Relaxed surfaces of Ce4Ni3Ga (Pmm2)

Miller indices refer to the conventional cell with roughly a = 3.8 Å, b = 4.3 Å, c = 10.6 Å. A slab's termination, or an adsorbate's site, needn't be the most stable one. Unless it was free, the lattice is the bulk crystal's, which may come from another functional.

A (001) slab (4 Ce, 1 Ga and 3 Ni atoms, net moment 2.1 μB), relaxed in r2SCAN with the first 4 atoms held:
8
Lattice="3.7058 0 0 0 4.3376 0 0 0 24.1302" pbc="T T F"
Ce 0 0 6.591
Ga 1.853 2.169 7.485
Ni 1.853 0 8.884
Ce 0 2.169 9.863
Ce 1.853 0 12.245
Ni 0 2.169 12.94
Ni 0 0 14.336
Ce 1.853 2.169 15.105

A (001) slab (4 Ce, 1 Ga and 3 Ni atoms, net moment 4.5 μB), relaxed in r2SCAN with the first 4 atoms held:
8
Lattice="3.7058 0 0 0 4.3376 0 0 0 24.1302" pbc="T T F"
Ce 1.853 2.169 6.555
Ni 0 0 7.306
Ni 0 2.169 8.722
Ce 1.853 0 9.403
Ce 0 2.169 11.76
Ni 1.853 0 12.777
Ga 1.853 2.169 14.145
Ce 0 0 15.042

A (001) slab with O added as an adsorbate (16 Ce, 4 Ga, 12 Ni and 1 O atoms, net moment 17.4 μB), relaxed in r2SCAN with the first 16 atoms held:
33
Lattice="7.4116 4.3376 0 -7.4116 4.3376 0 0 0 24.1302" pbc="T T F"
Ce -1.853 2.169 6.555
Ce 1.853 2.169 6.555
Ce -1.853 6.506 6.555
Ce 1.853 6.506 6.555
Ni 0 0 7.306
Ni -3.706 4.338 7.306
Ni 0 4.338 7.306
Ni 3.706 4.338 7.306
Ni -3.706 2.169 8.722
Ni 0 2.169 8.722
Ni 3.706 2.169 8.722
Ni 0 6.506 8.722
Ce -5.559 4.338 9.403
Ce -1.853 4.338 9.403
Ce 1.853 4.338 9.403
Ce 5.559 4.338 9.403
Ce -0.056 2.272 11.77
Ce 3.738 2.273 11.759
Ce -0.055 6.402 11.769
Ce 3.738 6.402 11.758
Ni 1.841 4.337 12.617
Ni -5.558 4.337 12.757
Ni -2.004 4.337 12.782
Ni 5.683 4.336 12.805
Ga 1.844 2.258 14.037
Ga 1.846 6.415 14.036
Ga -1.882 2.167 14.203
Ga -1.882 6.506 14.203
Ce -7.4 4.335 14.881
Ce -3.756 4.337 14.891
Ce 0.052 4.338 15.503
Ce 3.624 4.337 15.519
O 1.831 4.337 16.62

A (001) slab with O added as an adsorbate (16 Ce, 4 Ga, 12 Ni and 1 O atoms, net moment 8.6 μB), relaxed in r2SCAN with the first 16 atoms held:
33
Lattice="7.4116 4.3376 0 -7.4116 4.3376 0 0 0 24.1302" pbc="T T F"
Ce 0 0 6.591
Ce -3.706 4.338 6.591
Ce 0 4.338 6.591
Ce 3.706 4.338 6.591
Ga -1.853 2.169 7.485
Ga 1.853 2.169 7.485
Ga -1.853 6.506 7.485
Ga 1.853 6.506 7.485
Ni -5.559 4.338 8.884
Ni -1.853 4.338 8.884
Ni 1.853 4.338 8.884
Ni 5.559 4.338 8.884
Ce -3.706 2.169 9.863
Ce 0 2.169 9.863
Ce 3.706 2.169 9.863
Ce 0 6.506 9.863
Ce -5.53 4.338 12.227
Ce 1.847 4.299 12.25
Ce 5.557 4.338 12.227
Ce -1.819 4.3 12.251
Ni 0.018 2.146 12.851
Ni -3.648 6.447 12.909
Ni 3.681 6.447 12.908
Ni 0.018 6.418 12.967
Ni 0.024 8.644 14.207
Ni -3.638 4.25 14.278
Ni 3.682 4.25 14.277
Ni 0.025 4.428 14.508
Ce -1.843 6.474 15.09
Ce 1.891 6.473 15.09
Ce -1.798 2.123 15.241
Ce 1.846 2.121 15.243
O 0.024 3.126 15.947

A (001) slab (16 Ce, 4 Ga and 12 Ni atoms, net moment 17.6 μB), relaxed in r2SCAN with the first 16 atoms held:
32
Lattice="7.4116 4.3376 0 -7.4116 4.3376 0 0 0 24.1302" pbc="T T F"
Ce -1.853 2.169 6.555
Ce 1.853 2.169 6.555
Ce -1.853 6.506 6.555
Ce 1.853 6.506 6.555
Ni 0 0 7.306
Ni -3.706 4.338 7.306
Ni 0 4.338 7.306
Ni 3.706 4.338 7.306
Ni -3.706 2.169 8.722
Ni 0 2.169 8.722
Ni 3.706 2.169 8.722
Ni 0 6.506 8.722
Ce -5.559 4.338 9.403
Ce -1.853 4.338 9.403
Ce 1.853 4.338 9.403
Ce 5.559 4.338 9.403
Ce 0 2.173 11.79
Ce 3.705 2.173 11.786
Ce 0.001 6.503 11.79
Ce 3.705 6.503 11.786
Ni -5.554 4.338 12.845
Ni -1.863 4.338 12.829
Ni 1.858 4.338 12.838
Ni 5.558 4.338 12.829
Ga -1.866 2.169 14.176
Ga 1.867 2.169 14.183
Ga -1.866 6.507 14.175
Ga 1.868 6.507 14.184
Ce -0.017 4.338 15.028
Ce 7.396 4.338 15.025
Ce -3.689 4.338 15.063
Ce 3.724 4.338 15.068
